Relaxed structures from a DFT study of Zr on Cu's site at the 1/2⟨110⟩ 60° dislocation in Cu (Fm-3m)

They can include metastable forms and reference structures, such as a clean host or a free molecule. Learned potentials proposed many of the starting structures, and made any amorphous part.

The defect in the dipole's cell (Cu629Zr), relaxed in PBEsol with the first 426 atoms held:
630
Lattice="38.3183 0 -0.6299 1.134 24.7042 0.6525 0 0 7.559" pbc="T T T"
Cu 37.302 9.267 -0.253
Cu 19.851 2.97 -0.183
Cu 34.447 11.239 -0.177
Cu 31.819 0.883 -0.057
Cu 24.316 2.868 -0.147
Cu 28.772 2.868 -0.083
Cu 25.798 4.902 -0.086
Cu 21.376 4.965 -0.121
Cu 16.905 5.121 -0.135
Cu 22.924 6.986 -0.073
Cu 27.272 6.958 -0.053
Cu 31.613 7.018 -0.056
Cu 18.603 7.118 -0.092
Cu 35.933 7.139 -0.117
Cu 33.022 9.123 -0.106
Cu 36.321 1.027 0.007
Cu 33.232 2.956 -0.027
Cu 37.722 3.107 0.033
Cu 30.205 4.933 -0.049
Cu 34.618 5.036 -0.019
Cu 1.882 7.311 0.271
Cu 34.638 21.572 0.59
Cu 36.044 23.65 0.636
Cu 2.519 1.179 0.718
Cu 0.779 5.183 0.729
Cu 37.773 19.651 0.664
Cu 39.147 21.733 0.676
Cu 3.948 3.23 0.837
Cu 36.519 17.538 0.844
Cu 7.054 1.239 0.867
Cu 38.01 13.446 0.908
Cu 16.083 1.089 0.986
Cu 11.574 1.232 0.953
Cu 8.514 3.272 1.002
Cu 5.376 5.264 1.049
Cu 36.582 11.314 0.997
Cu 35.155 15.408 1.004
Cu 22.087 2.905 1.091
Cu 26.544 2.857 1.143
Cu 17.604 3.058 1.067
Cu 13.071 3.241 1.051
Cu 19.151 5.034 1.129
Cu 14.624 5.216 1.125
Cu 9.965 5.306 1.124
Cu 38.073 7.225 1.056
Cu 35.164 9.186 1.094
Cu 33.741 13.292 1.095
Cu 29.57 0.842 1.157
Cu 34.068 0.947 1.237
Cu 31.001 2.902 1.207
Cu 23.59 4.921 1.154
Cu 28.002 4.907 1.194
Cu 32.408 4.977 1.225
Cu 20.756 7.04 1.176
Cu 25.098 6.959 1.198
Cu 29.444 6.98 1.209
Cu 33.777 7.071 1.185
Cu 16.478 7.215 1.163
Cu 8.213 7.37 1.197
Cu 12.332 7.409 1.169
Cu 30.876 9.075 1.191
Cu 18.027 9.23 1.212
Cu 13.807 9.441 1.219
Cu 9.595 9.493 1.25
Cu 32.311 11.181 1.15
Cu 35.471 3.026 1.258
Cu 36.843 5.107 1.274
Cu 5.38 9.435 1.33
Cu 6.79 11.538 1.327
Cu 15.279 11.455 1.26
Cu 11.032 11.574 1.276
Cu 8.23 13.638 1.325
Cu 12.496 13.624 1.302
Cu 9.696 15.72 1.333
Cu 13.987 15.659 1.337
Cu 6.839 17.767 1.347
Cu 3.883 19.775 1.335
Cu 2.234 23.81 1.326
Cu 4.005 7.338 1.35
Cu 2.533 11.462 1.442
Cu 3.964 13.57 1.393
Cu 1.111 15.571 1.445
Cu 5.401 15.675 1.358
Cu 2.503 17.683 1.365
Cu 11.186 17.778 1.36
Cu 8.288 19.837 1.367
Cu 12.703 19.811 1.406
Cu 5.296 21.849 1.355
Cu 9.753 21.882 1.421
Cu 6.732 23.905 1.412
Cu 1.119 9.351 1.524
Cu 14.21 21.822 1.469
Cu 15.713 23.815 1.548
Cu 11.227 23.913 1.505
Cu 0.26 1.11 1.93
Cu 35.528 19.575 1.856
Cu 36.899 21.653 1.904
Cu 33.785 23.576 1.852
Cu 38.3 23.733 1.927
Cu 1.669 3.186 1.986
Cu 38.663 17.619 2.031
Cu 4.785 1.219 2.052
Cu 9.318 1.248 2.18
Cu 13.827 1.177 2.232
Cu 6.231 3.251 2.2
Cu 3.078 5.236 2.17
Cu 38.716 11.397 2.162
Cu 37.29 15.494 2.156
Cu 34.39 17.446 2.242
Cu 19.851 2.97 2.336
Cu 15.343 3.156 2.32
Cu 10.794 3.279 2.294
Cu 37.302 9.267 2.267
Cu 34.447 11.239 2.343
Cu 35.876 13.363 2.262
Cu 24.316 2.868 2.373
Cu 28.772 2.868 2.437
Cu 25.798 4.902 2.434
Cu 21.376 4.965 2.399
Cu 16.905 5.121 2.384
Cu 7.662 5.286 2.365
Cu 12.299 5.29 2.387
Cu 22.924 6.986 2.447
Cu 18.603 7.118 2.427
Cu 35.933 7.139 2.403
Cu 14.389 7.326 2.424
Cu 10.282 7.41 2.438
Cu 33.022 9.123 2.414
Cu 31.819 0.883 2.463
Cu 36.321 1.027 2.526
Cu 33.232 2.956 2.492
Cu 30.205 4.933 2.47
Cu 34.618 5.036 2.501
Cu 27.272 6.958 2.466
Cu 31.613 7.018 2.463
Cu 6.117 7.343 2.503
Cu 15.915 9.339 2.473
Cu 7.49 9.461 2.54
Cu 11.7 9.499 2.49
Cu 13.156 11.537 2.525
Cu 37.722 3.107 2.552
Cu 4.665 11.505 2.634
Cu 8.911 11.566 2.556
Cu 6.098 13.609 2.611
Cu 10.362 13.648 2.569
Cu 7.548 15.706 2.6
Cu 11.843 15.705 2.593
Cu 4.669 17.732 2.61
Cu 13.359 17.744 2.632
Cu 9.011 17.784 2.611
Cu 1.675 19.72 2.579
Cu 6.086 19.815 2.609
Cu 10.493 19.836 2.647
Cu 3.066 21.799 2.589
Cu 7.524 21.876 2.647
Cu 4.482 23.87 2.623
Cu 3.256 9.406 2.669
Cu 1.828 13.517 2.715
Cu 3.254 15.63 2.651
Cu 11.98 21.866 2.709
Cu 8.982 23.918 2.724
Cu 1.882 7.311 2.79
Cu 13.468 23.881 2.791
Cu 34.638 21.572 3.11
Cu 2.519 1.179 3.238
Cu 0.779 5.183 3.249
Cu 37.773 19.651 3.183
Cu 39.147 21.733 3.195
Cu 36.044 23.65 3.156
Cu 7.054 1.239 3.387
Cu 3.948 3.23 3.357
Cu 38.01 13.446 3.427
Cu 36.519 17.538 3.364
Cu 16.083 1.089 3.505
Cu 11.574 1.232 3.472
Cu 8.514 3.272 3.521
Cu 36.582 11.314 3.517
Cu 35.155 15.408 3.524
Cu 22.087 2.905 3.61
Cu 17.604 3.058 3.587
Cu 13.071 3.241 3.571
Cu 19.151 5.034 3.649
Cu 14.624 5.216 3.644
Cu 5.376 5.264 3.569
Cu 9.965 5.306 3.644
Cu 38.073 7.225 3.576
Cu 35.164 9.186 3.614
Cu 33.741 13.292 3.615
Cu 29.57 0.842 3.676
Cu 26.544 2.857 3.662
Cu 31.001 2.902 3.727
Cu 23.59 4.921 3.674
Cu 28.002 4.907 3.713
Cu 32.408 4.977 3.744
Cu 20.756 7.04 3.696
Cu 25.098 6.959 3.718
Cu 29.444 6.98 3.729
Cu 33.777 7.071 3.705
Cu 16.478 7.215 3.683
Cu 8.213 7.37 3.717
Cu 12.332 7.409 3.689
Cu 30.876 9.075 3.711
Cu 18.027 9.23 3.732
Cu 13.807 9.441 3.739
Cu 32.311 11.181 3.669
Cu 34.068 0.947 3.757
Cu 35.471 3.026 3.777
Cu 36.843 5.107 3.793
Cu 5.38 9.435 3.849
Cu 9.595 9.493 3.769
Cu 6.79 11.538 3.847
Cu 15.279 11.455 3.779
Cu 11.032 11.574 3.796
Cu 8.23 13.638 3.844
Cu 12.496 13.624 3.822
Cu 2.234 23.81 3.846
Cu 4.005 7.338 3.87
Cu 3.964 13.57 3.913
Cu 5.401 15.675 3.878
Cu 9.696 15.72 3.853
Cu 13.987 15.659 3.857
Cu 2.503 17.683 3.885
Cu 6.839 17.767 3.866
Cu 11.186 17.778 3.88
Cu 3.883 19.775 3.854
Cu 8.288 19.837 3.887
Cu 12.703 19.811 3.925
Cu 5.296 21.849 3.875
Cu 9.753 21.882 3.941
Cu 6.732 23.905 3.932
Cu 1.119 9.351 4.043
Cu 2.533 11.462 3.961
Cu 1.111 15.571 3.965
Cu 14.21 21.822 3.989
Cu 11.227 23.913 4.024
Cu 15.713 23.815 4.068
Cu 0.26 1.11 4.449
Cu 35.528 19.575 4.376
Cu 36.899 21.653 4.424
Cu 33.785 23.576 4.372
Cu 38.3 23.733 4.447
Cu 1.669 3.186 4.505
Cu 38.663 17.619 4.55
Cu 4.785 1.219 4.571
Cu 9.318 1.248 4.7
Cu 6.231 3.251 4.719
Cu 3.078 5.236 4.69
Cu 38.716 11.397 4.681
Cu 37.29 15.494 4.676
Cu 13.827 1.177 4.751
Cu 15.343 3.156 4.84
Cu 10.794 3.279 4.814
Cu 37.302 9.267 4.786
Cu 35.876 13.363 4.781
Cu 34.39 17.446 4.762
Cu 24.316 2.868 4.892
Cu 19.851 2.97 4.856
Cu 21.376 4.965 4.919
Cu 16.905 5.121 4.904
Cu 7.662 5.286 4.885
Cu 12.299 5.29 4.907
Cu 18.603 7.118 4.947
Cu 35.933 7.139 4.922
Cu 14.389 7.326 4.943
Cu 33.022 9.123 4.934
Cu 34.447 11.239 4.862
Cu 31.819 0.883 4.982
Cu 36.321 1.027 5.046
Cu 28.772 2.868 4.956
Cu 33.232 2.956 5.012
Cu 25.798 4.902 4.953
Cu 30.205 4.933 4.99
Cu 34.618 5.036 5.02
Cu 22.924 6.986 4.966
Cu 27.272 6.958 4.986
Cu 31.613 7.018 4.983
Cu 6.117 7.343 5.022
Cu 10.282 7.41 4.958
Cu 15.915 9.339 4.992
Cu 11.7 9.499 5.01
Cu 13.156 11.537 5.045
Cu 37.722 3.107 5.072
Cu 7.49 9.461 5.06
Cu 8.911 11.566 5.076
Cu 6.098 13.609 5.131
Cu 10.362 13.648 5.089
Cu 7.548 15.706 5.12
Cu 11.843 15.705 5.113
Cu 4.669 17.732 5.129
Cu 9.011 17.784 5.13
Cu 1.675 19.72 5.099
Cu 6.086 19.815 5.129
Cu 3.066 21.799 5.109
Cu 4.482 23.87 5.142
Cu 3.256 9.406 5.188
Cu 4.665 11.505 5.153
Cu 1.828 13.517 5.234
Cu 3.254 15.63 5.17
Cu 13.359 17.744 5.151
Cu 10.493 19.836 5.167
Cu 7.524 21.876 5.167
Cu 11.98 21.866 5.229
Cu 8.982 23.918 5.244
Cu 1.882 7.311 5.31
Cu 13.468 23.881 5.311
Cu 34.638 21.571 5.63
Cu 37.773 19.651 5.703
Cu 39.147 21.733 5.715
Cu 36.044 23.65 5.675
Cu 2.519 1.179 5.758
Cu 0.779 5.183 5.768
Cu 7.054 1.239 5.907
Cu 3.948 3.23 5.877
Cu 38.01 13.446 5.947
Cu 36.519 17.538 5.883
Cu 16.083 1.089 6.025
Cu 11.574 1.232 5.992
Cu 8.514 3.272 6.041
Cu 36.582 11.314 6.036
Cu 35.155 15.408 6.043
Cu 22.087 2.905 6.13
Cu 17.604 3.058 6.107
Cu 13.071 3.241 6.09
Cu 5.376 5.264 6.088
Cu 38.073 7.225 6.096
Cu 35.164 9.186 6.133
Cu 33.741 13.292 6.134
Cu 29.57 0.842 6.196
Cu 26.544 2.857 6.182
Cu 31.001 2.902 6.247
Cu 23.59 4.921 6.194
Cu 28.002 4.907 6.233
Cu 19.151 5.034 6.168
Cu 14.624 5.216 6.164
Cu 9.965 5.306 6.164
Cu 20.756 7.04 6.215
Cu 25.098 6.959 6.237
Cu 29.444 6.98 6.249
Cu 33.777 7.071 6.224
Cu 16.478 7.215 6.202
Cu 8.213 7.37 6.236
Cu 12.332 7.409 6.209
Cu 30.876 9.075 6.231
Cu 32.311 11.181 6.189
Cu 34.068 0.947 6.277
Cu 35.471 3.026 6.297
Cu 32.408 4.977 6.264
Cu 36.843 5.107 6.313
Cu 18.027 9.23 6.251
Cu 13.807 9.441 6.258
Cu 9.595 9.493 6.289
Cu 15.279 11.455 6.299
Cu 11.032 11.574 6.316
Cu 12.496 13.624 6.342
Cu 4.005 7.338 6.389
Cu 5.38 9.435 6.369
Cu 6.79 11.538 6.367
Cu 3.964 13.57 6.433
Cu 8.23 13.638 6.364
Cu 5.401 15.675 6.397
Cu 9.696 15.72 6.373
Cu 13.987 15.659 6.377
Cu 2.503 17.683 6.404
Cu 6.839 17.767 6.386
Cu 11.186 17.778 6.4
Cu 3.883 19.775 6.374
Cu 8.288 19.837 6.406
Cu 12.703 19.811 6.445
Cu 5.296 21.849 6.395
Cu 2.234 23.81 6.365
Cu 2.533 11.462 6.481
Cu 1.111 15.571 6.484
Cu 14.21 21.822 6.509
Cu 9.753 21.882 6.461
Cu 6.732 23.905 6.452
Cu 11.227 23.913 6.544
Cu 1.119 9.351 6.563
Cu 15.713 23.815 6.588
Cu 35.528 19.575 6.895
Cu 36.899 21.653 6.944
Cu 33.785 23.576 6.892
Cu 0.26 1.11 6.969
Cu 1.669 3.186 7.025
Cu 38.3 23.733 6.966
Cu 4.785 1.219 7.091
Cu 38.663 17.619 7.07
Cu 9.318 1.248 7.22
Cu 6.231 3.251 7.239
Cu 3.078 5.236 7.209
Cu 38.716 11.397 7.201
Cu 37.29 15.494 7.196
Cu 13.827 1.177 7.271
Cu 10.794 3.279 7.334
Cu 35.876 13.363 7.301
Cu 34.39 17.446 7.281
Cu 15.343 3.156 7.359
Cu 7.662 5.286 7.405
Cu 12.299 5.29 7.426
Cu 6.117 7.343 7.542
Cu 14.389 7.326 7.463
Cu 10.282 7.41 7.478
Cu 15.915 9.339 7.512
Cu 11.7 9.499 7.53
Cu 7.49 9.461 7.58
Cu 13.156 11.537 7.565
Cu 8.911 11.566 7.595
Cu 10.362 13.648 7.61
Cu 7.548 15.706 7.64
Cu 11.843 15.705 7.633
Cu 4.669 17.732 7.649
Cu 1.675 19.72 7.619
Cu 6.086 19.815 7.648
Cu 3.066 21.799 7.628
Cu 3.256 9.406 7.708
Cu 4.665 11.505 7.673
Cu 6.098 13.609 7.651
Cu 3.254 15.63 7.69
Cu 13.359 17.744 7.671
Cu 9.011 17.784 7.651
Cu 10.493 19.836 7.686
Cu 7.524 21.876 7.688
Cu 11.98 21.866 7.75
Cu 4.482 23.87 7.662
Cu 1.828 13.517 7.754
Cu 8.982 23.918 7.763
Cu 13.468 23.881 7.83
Cu 18.333 0.994 -0.263
Cu 27.326 0.828 -0.156
Cu 22.831 0.862 -0.229
Cu 30.178 11.136 -0.065
Cu 31.61 13.241 -0.093
Cu 24.433 9.022 -0.037
Cu 28.731 9.035 -0.048
Cu 20.152 9.132 -0.044
Cu 25.914 11.079 -0.018
Cu 21.645 11.151 -0.004
Cu 23.115 13.167 0.029
Cu 27.365 13.167 -0.012
Cu 28.787 15.278 0.001
Cu 30.177 17.396 0.027
Cu 24.583 15.174 0.087
Cu 26.087 17.292 0.181
Cu 21.744 17.378 0.184
Cu 28.65 19.455 0.192
Cu 24.038 19.606 0.253
Cu 25.555 21.509 0.275
Cu 22.467 23.573 0.324
Cu 33.24 19.517 0.428
Cu 30.081 21.493 0.373
Cu 27.007 23.508 0.388
Cu 31.524 23.529 0.523
Cu 20.579 0.924 1.004
Cu 25.08 0.831 1.061
Cu 26.584 9.012 1.219
Cu 22.288 9.064 1.22
Cu 28.047 11.098 1.223
Cu 29.486 13.201 1.216
Cu 30.902 15.305 1.207
Cu 32.283 17.402 1.161
Cu 23.778 11.097 1.253
Cu 19.52 11.244 1.255
Cu 25.252 13.122 1.288
Cu 20.996 13.264 1.294
Cu 16.748 13.464 1.298
Cu 26.697 15.214 1.309
Cu 22.468 15.299 1.324
Cu 18.227 15.473 1.341
Cu 23.917 17.379 1.427
Cu 28.13 17.366 1.37
Cu 19.705 17.49 1.421
Cu 15.503 17.684 1.379
Cu 26.362 19.446 1.433
Cu 21.714 19.522 1.433
Cu 17.153 19.688 1.429
Cu 30.941 19.484 1.52
Cu 23.217 21.563 1.531
Cu 18.699 21.658 1.491
Cu 27.805 21.476 1.565
Cu 24.737 23.527 1.612
Cu 20.212 23.637 1.574
Cu 32.365 21.518 1.746
Cu 29.258 23.507 1.705
Cu 22.833 0.859 2.292
Cu 18.333 0.997 2.257
Cu 27.325 0.828 2.364
Cu 31.611 13.241 2.427
Cu 33.025 15.342 2.381
Cu 24.434 9.023 2.483
Cu 28.731 9.035 2.472
Cu 20.152 9.135 2.474
Cu 25.92 11.06 2.504
Cu 30.178 11.135 2.455
Cu 21.647 11.161 2.514
Cu 17.398 11.347 2.516
Cu 23.12 13.2 2.545
Cu 27.373 13.155 2.513
Cu 28.8 15.27 2.522
Cu 30.212 17.397 2.549
Cu 18.871 13.356 2.555
Cu 14.624 13.559 2.56
Cu 24.581 15.241 2.573
Cu 20.347 15.367 2.596
Cu 16.111 15.577 2.6
Cu 26.016 17.328 2.628
Cu 21.819 17.399 2.653
Cu 17.609 17.597 2.652
Cu 24.03 19.505 2.695
Cu 28.657 19.463 2.711
Cu 19.418 19.6 2.693
Cu 14.918 19.763 2.68
Cu 16.449 21.75 2.743
Cu 25.522 21.487 2.796
Cu 20.957 21.573 2.761
Cu 22.453 23.6 2.842
Cu 17.962 23.724 2.823
Cu 33.243 19.517 2.948
Cu 30.087 21.496 2.891
Cu 26.997 23.504 2.909
Cu 31.527 23.53 3.042
Cu 20.579 0.922 3.531
Cu 25.079 0.831 3.581
Cu 26.585 9.01 3.744
Cu 22.288 9.065 3.739
Cu 28.048 11.097 3.746
Cu 29.488 13.201 3.74
Cu 30.902 15.307 3.73
Cu 32.287 17.404 3.693
Cu 23.778 11.101 3.769
Cu 19.52 11.243 3.774
Cu 25.25 13.136 3.779
Cu 20.996 13.262 3.81
Cu 16.748 13.463 3.817
Cu 26.697 15.223 3.805
Cu 28.128 17.364 3.835
Cu 22.464 15.293 3.853
Cu 18.225 15.471 3.86
Cu 23.919 17.362 3.86
Cu 19.705 17.485 3.891
Cu 15.503 17.685 3.908
Cu 17.152 19.687 3.948
Cu 26.365 19.446 3.951
Cu 21.72 19.521 3.956
Cu 30.938 19.482 4.039
Cu 23.208 21.579 4.005
Cu 18.7 21.657 4.013
Cu 27.811 21.477 4.081
Cu 24.736 23.526 4.136
Cu 20.212 23.635 4.094
Cu 29.262 23.508 4.223
Cu 32.363 21.517 4.265
Cu 22.831 0.862 4.811
Cu 18.334 0.993 4.777
Cu 27.327 0.828 4.884
Cu 31.61 13.241 4.948
Cu 33.023 15.342 4.901
Cu 24.434 9.023 5.001
Cu 28.732 9.035 4.992
Cu 20.152 9.133 4.993
Cu 25.913 11.081 5.021
Cu 30.178 11.136 4.976
Cu 21.645 11.153 5.032
Cu 17.396 11.346 5.035
Cu 27.365 13.168 5.034
Cu 28.787 15.278 5.046
Cu 23.116 13.172 5.061
Cu 18.866 13.348 5.075
Cu 14.624 13.559 5.08
Cu 24.583 15.192 5.064
Cu 20.327 15.346 5.116
Cu 16.109 15.577 5.12
Cu 26.086 17.297 5.073
Cu 21.744 17.364 5.121
Cu 30.176 17.398 5.073
Cu 24.05 19.624 5.132
Cu 17.639 17.596 5.172
Cu 28.648 19.456 5.232
Cu 19.416 19.591 5.211
Cu 14.921 19.764 5.2
Cu 25.561 21.511 5.318
Cu 20.959 21.569 5.284
Cu 16.45 21.75 5.263
Cu 17.962 23.724 5.342
Cu 30.082 21.492 5.411
Cu 27.008 23.509 5.43
Cu 22.465 23.576 5.366
Cu 33.239 19.515 5.467
Cu 31.525 23.529 5.562
Cu 20.581 0.916 6.049
Cu 25.078 0.831 6.101
Cu 30.899 15.306 6.248
Cu 32.277 17.402 6.206
Cu 26.583 9.018 6.26
Cu 22.288 9.063 6.258
Cu 23.778 11.094 6.29
Cu 28.047 11.098 6.264
Cu 19.512 11.229 6.294
Cu 25.243 13.142 6.311
Cu 20.977 13.225 6.331
Cu 29.484 13.204 6.258
Cu 16.747 13.464 6.338
Cu 26.669 15.248 6.338
Cu 22.432 15.224 6.368
Cu 18.224 15.473 6.38
Zr 23.932 17.431 6.421
Cu 28.088 17.374 6.384
Cu 19.731 17.485 6.434
Cu 15.511 17.685 6.423
Cu 26.302 19.409 6.474
Cu 21.735 19.498 6.471
Cu 17.154 19.687 6.468
Cu 23.232 21.542 6.545
Cu 18.704 21.654 6.531
Cu 30.937 19.481 6.56
Cu 27.805 21.464 6.603
Cu 20.214 23.634 6.614
Cu 24.735 23.528 6.653
Cu 29.262 23.506 6.743
Cu 32.361 21.517 6.785
Cu 33.022 15.342 7.42
Cu 17.397 11.347 7.556
Cu 18.866 13.353 7.596
Cu 14.624 13.559 7.599
Cu 20.331 15.352 7.638
Cu 16.11 15.578 7.639
Cu 17.639 17.596 7.69
Cu 19.416 19.592 7.731
Cu 14.922 19.764 7.72
Cu 20.961 21.572 7.798
Cu 16.45 21.75 7.782
Cu 17.962 23.724 7.861
